Relaxed structures: amorphous Fe56Hf18Si16Ta10

A learned potential made each cell by melting and quenching, and DFT then relaxed it at 0 K.

A cell of the glass, with its volume free (Fe56Hf18Si16Ta10), relaxed in r2SCAN:
100
Lattice="11.2382 0 0 0 11.2382 0 0 0 11.2382" pbc="T T T"
Si 9.532 10.708 0.063
Fe 1.784 2.364 0.205
Ta 4.776 10.224 0.163
Fe 0.887 7.366 0.25
Si 6.339 1.232 0.469
Fe 7.813 3.234 0.51
Fe 5.166 7.337 0.461
Si 6.33 5.209 0.609
Si 2.815 6.27 0.672
Si 2.521 0.125 0.87
Si 6.959 8.867 0.902
Hf 10.148 1.959 1.11
Hf 9.177 5.151 1.343
Hf 9.498 8.134 1.35
Fe 7.703 10.947 1.426
Ta 2.794 8.652 1.55
Fe 5.699 3.24 1.756
Fe 3.753 1.902 2.033
Fe 0.371 3.768 2.167
Fe 2.618 4.146 2.187
Fe 7.054 6.911 2.171
Hf 0.083 10.329 2.281
Fe 1.436 1.491 2.532
Fe 5.266 8.922 2.523
Ta 4.514 5.942 2.569
Fe 8.061 2.594 2.715
Hf 0.826 6.449 2.743
Fe 3.284 10.701 3.008
Si 8.82 0.418 3.225
Hf 6.005 0.828 3.288
Si 4.293 3.479 3.803
Fe 9.844 3.985 3.757
Fe 8.977 6.464 3.772
Hf 7.677 9.218 3.756
Fe 10.732 1.622 3.889
Hf 6.93 4.572 4.027
Si 3.659 8.03 4.03
Fe 1.502 8.824 4.071
Fe 1.435 3.305 4.206
Fe 5.941 7.201 4.27
Fe 10.418 8.332 4.373
Fe 3.767 1.28 4.605
Fe 4.789 10.04 4.722
Ta 1.493 11.201 4.803
Fe 0.19 5.363 5.029
Fe 9.8 10.642 5.031
Hf 3 5.585 5.187
Hf 8.409 2.115 5.384
Fe 5.37 2.802 5.841
Fe 7.686 6.595 5.808
Fe 6.88 10.989 5.765
Si 10.944 3.136 5.905
Si 0.991 7.392 5.878
Fe 9.286 4.857 6.016
Fe 2.814 8.933 6.201
Fe 5.381 5.626 6.38
Fe 8.434 8.904 6.362
Fe 11.156 0.922 6.521
Hf 2.376 2.467 6.566
Hf 5.595 8.361 6.617
Fe 11.103 9.453 6.627
Fe 10.052 7.133 6.657
Fe 4.417 0.213 6.783
Fe 1.89 10.813 7.218
Ta 9.07 0.047 7.412
Fe 6.793 1.555 7.439
Ta 7.117 4.196 7.375
Fe 3.581 4.668 7.618
Hf 0.662 5.071 7.687
Si 3.408 7.021 7.706
Fe 9.31 3.048 7.781
Fe 6.855 10.191 8.013
Fe 7.399 6.991 8.116
Ta 4.657 2.682 8.372
Fe 9.368 5.694 8.412
Fe 3.929 9.546 8.415
Hf 1.079 8.044 8.649
Si 0.061 10.632 8.81
Hf 0.165 2.152 9.04
Hf 9.194 8.805 9.029
Fe 5.613 0.42 9.326
Hf 2.773 0.579 9.307
Fe 2.413 3.407 9.275
Ta 5.355 5.857 9.292
Fe 2.544 5.796 9.562
Si 5.951 8.498 9.583
Hf 8.354 1.519 9.806
Si 7.736 4.821 9.867
Fe 9.832 3.95 10.07
Fe 3.512 7.901 10.111
Fe 6.161 3.136 10.193
Si 10.19 6.625 10.391
Fe 7.383 10.326 10.35
Fe 1.984 9.678 10.557
Fe 7.624 7.031 10.729
Fe 11.028 9.116 10.732
Fe 0.47 0.323 11.002
Fe 4.228 1.743 10.961
Ta 0.792 4.703 11.047
Ta 3.946 4.171 11.175

A cell of the glass, with its volume free (Fe56Hf18Si16Ta10), relaxed in r2SCAN:
100
Lattice="11.236 0 0 0 11.236 0 0 0 11.236" pbc="T T T"
Fe 4.919 0.473 0.092
Hf 1.875 10.253 0.211
Fe 3.409 5.494 0.368
Hf 9.823 1.013 0.597
Fe 2.377 3.479 0.841
Hf 6.291 5.266 0.823
Fe 0.276 7.812 0.902
Ta 8.824 7.995 0.913
Si 2.646 7.808 0.969
Fe 4.59 9.571 0.96
Si 6.678 2.067 1.116
Fe 10.054 5.687 1.142
Si 6.286 7.963 1.141
Hf 7.261 10.536 1.196
Fe 3.037 1.147 1.397
Fe 0.129 3.353 1.463
Ta 8.765 3.49 1.794
Fe 10.424 9.762 1.867
Fe 4.526 2.792 2.067
Fe 4.332 7.213 2.346
Hf 1.371 5.882 2.445
Fe 3.921 4.868 2.611
Hf 0.929 0.454 2.685
Si 8.24 5.95 2.735
Fe 3.311 10.162 2.732
Fe 1.35 8.743 2.889
Hf 5.429 0.506 3.08
Fe 7.997 1.232 3.177
Fe 10.27 2.012 3.392
Fe 6.535 3.26 3.357
Fe 10.332 4.579 3.415
Fe 5.841 8.905 3.434
Ta 1.769 3.231 3.559
Ta 10.212 7.409 3.61
Ta 8.557 9.963 3.611
Hf 5.897 5.831 4.145
Fe 3.182 1.102 4.268
Si 3.443 8.321 4.251
Si 10.992 9.855 4.401
Fe 8.43 3.066 4.776
Ta 4.425 3.284 4.845
Fe 7.736 7.621 4.848
Fe 2.062 10.265 4.815
Ta 2.96 5.838 4.852
Fe 0.559 5.261 5.086
Fe 8.746 5.398 5.103
Fe 4.498 10.268 5.12
Fe 0.921 7.895 5.29
Si 1.04 1.274 5.398
Fe 10.777 3.102 5.436
Fe 6.928 9.975 5.5
Hf 9.487 0.721 5.869
Fe 5.297 7.883 5.859
Hf 6.321 1.235 5.989
Fe 6.552 3.814 6.183
Fe 2.345 3.334 6.295
Ta 9.399 8.944 6.325
Si 10.494 6.503 6.457
Fe 0.554 10.363 6.624
Si 6.953 6.083 6.687
Hf 2.875 8.675 6.931
Hf 3.175 0.619 7.004
Ta 4.418 5.369 7.063
Fe 1.651 6.15 7.164
Si 0.424 4.101 7.301
Fe 5.288 10.026 7.366
Hf 8.989 3.882 7.512
Fe 7.041 8.333 7.459
Fe 4.506 2.93 7.703
Fe 7.725 10.779 7.842
Fe 8.826 6.59 8.045
Fe 0.057 8.216 8.02
Hf 0.436 1.542 8.169
Fe 10.183 10.616 8.322
Si 6.838 2.49 8.406
Fe 4.867 7.667 8.421
Si 5.23 0.695 8.816
Fe 6.665 4.796 8.805
Fe 11.025 5.616 8.829
Fe 1.377 10.235 8.844
Fe 9.062 1.502 8.954
Fe 8.789 8.632 9.053
Hf 2.287 4.022 9.219
Fe 3.71 9.983 9.347
Hf 2.069 7.421 9.626
Fe 2.987 1.098 9.746
Si 4.627 5.602 9.667
Fe 6.876 6.966 9.775
Hf 6.233 9.544 9.891
Si 8.711 10.606 10.137
Si 8.635 5.378 10.179
Fe 10.253 7.126 10.21
Fe 7.097 0.977 10.267
Ta 10.494 3.496 10.253
Fe 10.806 9.421 10.411
Hf 4.902 2.983 10.459
Fe 7.877 3.201 10.475
Fe 4.562 7.583 10.833
Si 1.114 1.732 11.028
Fe 0.884 5.525 11.153

A cell of the glass, with its volume free (Fe56Hf18Si16Ta10), relaxed in r2SCAN:
100
Lattice="11.2233 0 0 0 11.2233 0 0 0 11.2233" pbc="T T T"
Fe 10.753 2.353 0.14
Fe 8.655 3.782 0.123
Hf 6.559 5.979 0.122
Ta 6.171 2.837 0.485
Fe 9.094 6.192 0.545
Si 4.354 0.532 0.565
Si 1.708 3.479 0.616
Fe 3.967 4.776 0.569
Hf 10.679 10.861 0.619
Hf 0.047 7.681 0.701
Fe 1.753 1.13 0.865
Ta 2.52 9.705 0.865
Fe 7.364 0.1 0.99
Hf 5.487 9.115 0.963
Hf 8.488 8.759 1.155
Fe 1.825 5.749 1.27
Fe 3.705 2.598 1.621
Fe 4.205 6.831 1.833
Ta 8.602 2.114 1.998
Si 8.053 4.848 2.161
Hf 10.804 4.374 2.314
Fe 10.946 1.572 2.391
Fe 5.852 1.505 2.63
Fe 3.493 0.326 2.704
Fe 9.741 6.781 2.744
Fe 11.092 8.929 2.826
Hf 5.41 4.407 2.915
Si 6.937 10.217 3.029
Si 1.251 10.839 2.97
Ta 1.939 7.521 3.114
Hf 6.823 7.145 3.226
Fe 1.621 2.144 3.256
Ta 2.48 4.593 3.337
Hf 4.363 9.233 3.702
Hf 9.675 10.834 3.731
Si 3.892 2.293 4.003
Fe 7.796 3.541 4.033
Fe 8.858 8.421 4.073
Fe 7.629 1.181 4.345
Si 4.218 6.536 4.372
Fe 5.24 0.36 4.567
Ta 10.119 2.504 4.621
Fe 9.182 5.286 4.77
Ta 10.92 7.181 5.046
Fe 0.885 9.447 5.023
Fe 0.409 4.521 5.094
Fe 5.906 2.732 5.208
Ta 2.706 0.094 5.285
Fe 7.31 9.766 5.264
Fe 3.988 4.288 5.367
Fe 6.416 5.318 5.425
Si 1.671 2.549 5.523
Fe 2.03 6.158 5.638
Fe 5.878 7.782 5.793
Fe 0.177 0.553 5.906
Si 8.357 7.185 6.086
Ta 3.039 8.433 6.231
Fe 9.094 0.797 6.309
Fe 5.029 10.024 6.303
Fe 6.722 0.516 6.42
Fe 4.011 1.98 6.554
Hf 8.039 3.319 6.813
Fe 4.405 6.128 6.816
Hf 9.838 9.563 6.805
Fe 11.022 2.765 7.101
Fe 0.642 7.938 7.321
Fe 5.341 3.914 7.384
Hf 2.433 4.182 7.537
Hf 10.603 5.449 7.5
Fe 7.321 8.854 7.508
Si 1.324 10.256 7.457
Fe 1.853 1.44 7.671
Fe 3.686 10.998 7.979
Si 5.777 1.75 8.118
Hf 6.696 6.239 8.085
Fe 4.869 8.451 8.133
Fe 2.699 6.709 8.247
Fe 8.031 1.068 8.417
Fe 6.214 10.575 8.499
Hf 10.636 0.637 8.813
Fe 9.63 3.078 9.08
Fe 2.521 8.897 9.11
Si 4.586 4.983 9.33
Fe 0.955 2.888 9.447
Fe 6.859 3.471 9.384
Si 0.754 7.009 9.413
Hf 9.319 7.701 9.363
Si 8.6 5.144 9.48
Fe 0.173 9.403 9.603
Hf 3.638 2.377 9.82
Si 6.691 8.472 9.837
Fe 1.907 0.042 9.881
Fe 2.283 5.105 10.037
Fe 4.415 10.111 10.032
Fe 8.356 10.317 9.977
Fe 4.552 7.23 10.151
Fe 6.154 0.819 10.281
Si 8.549 1.495 10.627
Ta 10.978 4.927 10.581
Fe 2.498 7.397 11.083

A cell of the glass, with its volume free (Fe56Hf18Si16Ta10), relaxed in r2SCAN:
100
Lattice="11.2281 0 0 0 11.2281 0 0 0 11.2281" pbc="T T T"
Hf 1.741 1.36 0.042
Fe 8.195 7.746 0.212
Ta 2.204 6.637 0.414
Fe 9.883 1.544 0.7
Si 10.955 10.598 0.685
Ta 7.354 0.95 0.824
Ta 3.712 4.065 0.787
Fe 8.175 3.382 1.028
Fe 4.671 1.597 1.097
Fe 0.894 4.312 1.122
Fe 6.552 5.312 1.253
Fe 3.428 8.767 1.27
Fe 10.538 8.015 1.395
Fe 8.683 9.866 1.39
Ta 9.241 5.538 1.71
Fe 1.907 10.534 1.863
Ta 6.038 9.616 2.155
Si 6.004 3.165 2.266
Fe 7.401 7.386 2.29
Fe 10.465 3.191 2.352
Fe 0.218 0.847 2.66
Si 2.484 5.246 2.702
Hf 4.68 6.794 2.659
Si 4.036 0.099 2.798
Fe 0.244 5.846 2.828
Hf 2.271 2.43 2.885
Si 9.056 0.671 3.012
Hf 1.485 8.072 3.045
Fe 6.431 0.775 3.144
Fe 10.612 9.872 3.126
Fe 8.211 2.844 3.363
Fe 3.881 9.064 3.764
Fe 4.381 4.235 3.901
Hf 9.616 7.372 4.012
Hf 7.25 5.242 4.086
Fe 9.958 4.684 4.291
Fe 6.323 8.06 4.279
Fe 1.234 4.245 4.535
Fe 10.36 2.35 4.593
Hf 8.193 9.787 4.619
Hf 1.967 10.936 4.572
Si 6.243 2.519 4.714
Fe 2.742 6.199 4.819
Fe 3.883 2.098 4.946
Fe 10.485 0.138 5.12
Fe 8.096 0.989 5.301
Hf 5.301 10.98 5.319
Si 4.972 6.111 5.374
Fe 11.118 9.131 5.464
Si 2.234 8.416 5.567
Fe 1.304 2.049 5.698
Fe 4.692 8.29 5.934
Fe 5.727 4.175 6.215
Fe 9.301 5.764 6.234
Hf 0.545 6.384 6.232
Si 7.415 7.256 6.161
Ta 8.267 3.244 6.322
Si 10.975 3.805 6.381
Hf 3.181 4.187 6.802
Fe 9.48 8.132 6.886
Fe 3.245 1.046 6.952
Fe 5.485 2.012 7.027
Fe 6.846 9.422 7.028
Fe 0.922 11.213 6.981
Fe 3.353 9.767 7.141
Fe 10.302 1.707 7.293
Fe 3.03 7.078 7.329
Ta 9.497 10.485 7.517
Fe 7.393 0.642 7.6
Fe 7.839 5.289 7.782
Ta 0.895 8.908 7.908
Ta 5.448 6.308 7.987
Si 5.05 11.16 8.185
Si 1.502 1.85 8.353
Fe 6.131 3.758 8.487
Fe 10.186 4.286 8.518
Si 10.021 6.559 8.54
Fe 5.082 8.8 8.492
Fe 7.701 7.676 8.654
Fe 2.567 10.923 9.003
Fe 1.181 6.721 9.067
Hf 4.005 2.429 9.438
Hf 8.306 2.561 9.4
Fe 3.377 5.722 9.418
Fe 0.223 11.07 9.43
Si 3.107 8.22 9.553
Fe 10.856 2.078 9.761
Hf 1.445 4.185 9.786
Fe 6.183 1.115 9.865
Hf 7.135 9.939 9.871
Hf 10.053 8.771 10.042
Fe 9.2 0.177 10.073
Si 5.336 5.035 10.291
Ta 8.004 5.459 10.259
Fe 10.859 6.2 10.927
Fe 1.484 9.324 10.881
Fe 6.171 3.106 11.042
Si 10.129 3.896 11.033
Hf 5.482 7.564 11.02
Hf 4.318 10.643 10.953
